Relaxed structures: Ibam Ba2ZnAs2(010) on P42/mnm SnO2(110)

1 cell of Ba2ZnAs2(010) on 2 of SnO2(110), with [001] along [001]; the film is strained by −2.0% and −2.3% in the plane and +1.6% along its normal. The learned potential PET-MAD placed the film on the substrate, for up to three pairs of terminations. DFT then relaxed up to 6 Å on each side of the interface, with the rest of the substrate held and the rest of the film rigid, and the same atoms of each slab alone.

The interface (16 As, 16 Ba, 48 O, 24 Sn and 8 Zn atoms), relaxed in r2SCAN+rVV10:
112
Lattice="6.4097 0 0 0 6.7203 0 0 0 60.48" pbc="T T F"
O 3.204 0 7.334
O 6.409 0 7.334
O 1.602 2.111 8.508
O 4.807 2.111 8.508
O 1.602 4.6 8.505
O 4.806 4.6 8.505
Sn 1.602 6.716 8.5
Sn 4.807 6.716 8.5
Sn 3.204 3.356 8.77
Sn 6.409 3.356 8.77
O 0.001 6.716 9.947
O 3.206 6.716 9.947
O -0.001 3.359 10.763
O 3.204 3.359 10.763
O 1.603 1.313 12.041
O 4.807 1.313 12.041
O 1.602 5.403 12.042
O 4.807 5.403 12.042
Sn 0 6.718 11.994
Sn 3.205 6.718 11.994
Sn 1.602 3.358 12.083
Sn 4.807 3.358 12.083
O 0 3.36 13.34
O 3.205 3.36 13.34
O 0 0 14.088
O 3.205 0 14.088
Sn 1.602 0 15.394
Sn 4.807 0 15.394
O 1.602 2.054 15.394
O 4.807 2.054 15.394
Sn 0 3.36 15.394
Sn 3.205 3.36 15.394
O 1.602 4.666 15.394
O 4.807 4.666 15.394
O 0 0 16.7
O 3.205 0 16.7
O 0 3.36 17.448
O 3.205 3.36 17.448
Sn 0 0 18.754
Sn 3.205 0 18.754
O 1.602 1.306 18.754
O 4.807 1.306 18.754
Sn 1.602 3.36 18.754
Sn 4.807 3.36 18.754
O 1.602 5.414 18.754
O 4.807 5.414 18.754
O 0 3.36 20.06
O 3.205 3.36 20.06
O 0 0 20.808
O 3.205 0 20.808
Sn 1.603 0.005 22.081
O 4.809 2.047 22.142
O 1.604 2.052 22.133
Sn 0.001 3.361 22.117
Sn 3.206 3.361 22.116
O 1.604 4.675 22.141
O 4.809 4.67 22.132
Sn 4.808 6.717 22.081
O 0.001 0.001 23.421
O 3.206 0.002 23.421
O 0.003 3.363 24.185
O 3.208 3.362 24.185
Sn 0.003 0.002 25.427
Sn 3.208 0.004 25.427
O 1.605 1.271 25.531
Sn 1.606 3.321 25.53
Sn 4.811 3.405 25.53
O 4.81 5.455 25.532
O 4.811 1.289 25.768
O 1.606 5.437 25.768
O 0.004 3.364 26.824
O 3.209 3.362 26.825
Ba 4.822 2.06 28.719
Ba 1.617 4.665 28.719
As 1.619 1.316 29.41
As 4.824 5.409 29.41
Zn 0.016 0.004 30.792
Zn 3.221 0.001 30.792
As 4.815 1.37 32.284
As 1.609 5.355 32.285
Ba 1.617 2.052 32.71
Ba 4.82 4.673 32.711
Ba 4.93 1.315 35.705
Ba 1.724 5.414 35.705
As 1.726 2.036 36.14
As 4.928 4.693 36.14
Zn 0.121 3.366 37.62
Zn 3.329 3.363 37.621
As 4.932 2.035 39.099
As 1.724 4.694 39.098
Ba 1.725 1.312 39.534
Ba 4.929 5.418 39.533
Ba 4.929 2.054 42.528
Ba 1.725 4.675 42.527
As 1.724 1.333 42.962
As 4.931 5.396 42.962
Zn 0.125 0.003 44.444
Zn 3.326 0.006 44.442
As 4.929 1.334 45.921
As 1.727 5.395 45.922
Ba 1.724 2.057 46.355
Ba 4.93 4.673 46.357
Ba 4.927 1.309 49.299
Ba 1.721 5.423 49.3
As 1.724 1.995 49.78
As 4.927 4.733 49.778
Zn 0.121 3.367 51.191
Zn 3.327 3.368 51.191
As 4.926 1.987 52.652
As 1.72 4.745 52.654
Ba 1.722 1.422 53.138
Ba 4.926 5.309 53.141

The strained slab of Ibam Ba2ZnAs2(010) alone (16 As, 16 Ba and 8 Zn atoms), relaxed in r2SCAN+rVV10:
40
Lattice="6.4097 0 0 0 6.7203 0 0 0 38.4" pbc="T T F"
Ba 4.961 1.976 7.106
Ba 1.756 4.777 7.108
As 1.756 1.425 7.574
As 4.96 5.329 7.572
Zn 0.154 0.016 9.016
Zn 3.358 0.016 9.016
As 4.961 1.381 10.448
As 1.756 5.368 10.447
Ba 1.756 2.071 10.893
Ba 4.961 4.675 10.888
Ba 4.962 1.312 13.877
Ba 1.757 5.411 13.878
As 1.758 2.034 14.312
As 4.96 4.69 14.312
Zn 0.153 3.364 15.792
Zn 3.362 3.36 15.794
As 4.964 2.032 17.272
As 1.757 4.691 17.271
Ba 1.757 1.31 17.707
Ba 4.961 5.415 17.705
Ba 4.961 2.051 20.7
Ba 1.758 4.672 20.699
As 1.756 1.33 21.134
As 4.963 5.394 21.135
Zn 0.157 0 22.616
Zn 3.358 0.004 22.615
As 4.961 1.331 24.093
As 1.759 5.392 24.094
Ba 1.756 2.055 24.528
Ba 4.962 4.67 24.529
Ba 4.959 1.306 27.472
Ba 1.754 5.421 27.473
As 1.756 1.993 27.953
As 4.959 4.731 27.951
Zn 0.153 3.364 29.363
Zn 3.359 3.366 29.364
As 4.958 1.985 30.825
As 1.752 4.742 30.826
Ba 1.754 1.419 31.31
Ba 4.958 5.306 31.313
